Relaxed point defects in CdGaSbTe (R3m)

Each is one defect in a periodic cell, named by the atoms that it adds and removes. Nearby atoms may have rearranged, and its site needn't be the most stable one. Unless it was free, the lattice is the bulk crystal's, which may come from another functional.

One interstitial Zn atom (Cd12Ga12Sb12Te12Zn, charge +2), relaxed in HSE06:
49
Lattice="-8.8374 2.5511 -7.4103 -2.2094 -8.929 -7.4103 -11.0468 1.2756 7.4103" pbc="T T T"
Sb -11.06 -6.38 -11.996
Ga -11.04 -3.829 -11.218
Te -4.412 -7.655 -8.587
Te -15.437 -3.811 -8.568
Te -11.042 -3.843 -8.574
Te -6.656 -3.847 -8.576
Te -8.826 0.001 -8.583
Cd -17.64 -5.063 -7.401
Cd -13.243 -5.096 -7.402
Cd -8.845 -5.108 -7.382
Cd -21.989 -5.042 -7.33
Cd -4.435 -4.973 -7.332
Cd -11.03 -1.371 -7.323
Cd -6.507 -1.365 -7.326
Cd -15.575 -1.338 -7.306
Sb -17.704 -5.087 -4.639
Sb -13.228 -5.092 -4.64
Sb -8.849 -5.105 -4.623
Sb -4.433 -5.144 -4.598
Sb -19.888 -1.306 -4.638
Sb -15.461 -1.271 -4.568
Sb -11.055 -1.272 -4.574
Sb -6.674 -1.258 -4.595
Sb -13.259 2.548 -4.573
Ga -15.465 -6.305 -3.904
Ga -4.488 -2.588 -3.883
Ga -11.041 -6.373 -3.813
Ga -6.662 -6.377 -3.806
Ga -13.258 -2.557 -3.808
Ga -8.856 -2.573 -3.807
Ga -17.671 -2.547 -3.82
Ga -15.469 1.278 -3.802
Ga -11.051 1.276 -3.785
Ga -6.63 1.293 -3.808
Zn -2.213 -1.292 -1.941
Te -11.016 -6.364 -1.168
Te -4.428 -2.557 -1.157
Te -8.81 -2.535 -1.159
Te -6.642 1.287 -1.163
Te -13.248 -2.612 -1.147
Te -15.503 1.306 -1.144
Te -11.04 1.276 -1.133
Cd -13.271 -0.02 -0.13
Cd -10.992 -3.824 0.01
Cd -8.823 0.003 0.014
Cd -4.497 0.061 0.089
Sb -13.267 -0.006 2.744
Sb -8.812 0.018 2.776
Ga -10.98 -1.311 3.508

One interstitial Zn atom (Cd12Ga12Sb12Te12Zn, charge +1, atomic moments summing to 0.6 μB), relaxed in HSE06:
49
Lattice="-8.8374 2.5511 -7.4103 -2.2094 -8.929 -7.4103 -11.0468 1.2756 7.4103" pbc="T T T"
Sb -11.058 -6.38 -11.989
Ga -11.042 -3.828 -11.236
Te -4.413 -7.649 -8.589
Te -15.447 -3.824 -8.567
Te -11.038 -3.832 -8.58
Te -6.65 -3.843 -8.577
Te -8.82 -0.005 -8.585
Cd -17.653 -5.074 -7.389
Cd -13.236 -5.089 -7.393
Cd -8.843 -5.108 -7.385
Cd -22.003 -5.053 -7.33
Cd -4.432 -4.988 -7.336
Cd -11.028 -1.355 -7.316
Cd -6.52 -1.356 -7.329
Cd -15.571 -1.337 -7.317
Sb -4.44 -5.151 -4.594
Sb -17.705 -5.082 -4.624
Sb -13.226 -5.079 -4.628
Sb -8.845 -5.103 -4.622
Sb -19.887 -1.309 -4.624
Sb -15.467 -1.271 -4.572
Sb -11.058 -1.27 -4.563
Sb -6.684 -1.26 -4.588
Sb -13.257 2.543 -4.56
Ga -15.465 -6.315 -3.923
Ga -4.486 -2.585 -3.893
Ga -11.041 -6.369 -3.831
Ga -6.659 -6.384 -3.817
Ga -8.861 -2.569 -3.818
Ga -17.677 -2.548 -3.837
Ga -13.259 -2.549 -3.817
Ga -15.466 1.279 -3.813
Ga -11.045 1.279 -3.791
Ga -6.629 1.292 -3.825
Zn -2.214 -1.291 -1.946
Te -11.023 -6.369 -1.175
Te -4.438 -2.564 -1.153
Te -8.824 -2.538 -1.157
Te -6.625 1.284 -1.168
Te -13.248 -2.595 -1.147
Te -15.489 1.295 -1.143
Te -11.03 1.28 -1.13
Cd -13.257 -0.013 -0.091
Cd -11.004 -3.832 0.022
Cd -8.809 0.007 0.021
Cd -4.477 0.05 0.097
Sb -13.272 -0.007 2.762
Sb -8.803 0.019 2.786
Ga -10.992 -1.304 3.489

One interstitial Zn atom (Cd12Ga12Sb12Te12Zn), relaxed in HSE06:
49
Lattice="-8.8374 2.5511 -7.4103 -2.2094 -8.929 -7.4103 -11.0468 1.2756 7.4103" pbc="T T T"
Cd -11.064 -6.381 -14.716
Sb -11.055 -6.385 -11.951
Ga -11.005 -3.865 -11.199
Te -6.63 -3.819 -8.673
Te -4.418 -7.672 -8.562
Te -15.456 -3.835 -8.561
Te -8.855 0.018 -8.559
Te -11.045 -3.824 -8.528
Cd -17.671 -5.103 -7.411
Cd -13.243 -5.105 -7.366
Cd -8.846 -5.106 -7.391
Cd -11.045 -1.268 -7.389
Zn -6.63 -3.831 -5.746
Sb -15.432 -1.26 -4.656
Sb -17.682 -5.11 -4.644
Sb -13.287 -5.102 -4.598
Sb -8.888 -5.134 -4.581
Sb -4.383 -5.125 -4.637
Sb -19.887 -1.275 -4.637
Sb -11.049 -1.26 -4.618
Sb -6.627 -1.245 -4.641
Sb -13.248 2.543 -4.619
Ga -17.649 -2.542 -3.947
Ga -15.483 -6.367 -3.813
Ga -11.117 -6.416 -3.766
Ga -6.622 -6.388 -3.8
Ga -13.247 -2.546 -3.826
Ga -8.845 -2.543 -3.799
Ga -4.409 -2.547 -3.831
Ga -15.46 1.278 -3.825
Ga -11.059 1.273 -3.779
Ga -6.645 1.317 -3.784
Te -4.418 -2.551 -1.174
Te -13.246 -2.533 -1.167
Te -15.437 1.273 -1.169
Te -11.085 -6.401 -1.107
Te -8.838 -2.543 -1.148
Te -11.043 1.273 -1.126
Te -6.623 1.28 -1.116
Cd -15.438 -3.834 -0.041
Cd -11.045 -3.825 0.006
Cd -6.614 -3.821 -0.012
Cd -17.666 0.043 -0.043
Cd -13.24 0.003 0.031
Cd -8.825 0.007 0.044
Cd -4.41 -0.004 0.021
Sb -13.245 0.004 2.795
Sb -8.851 -0.028 2.811
Ga -11.046 -1.291 3.6
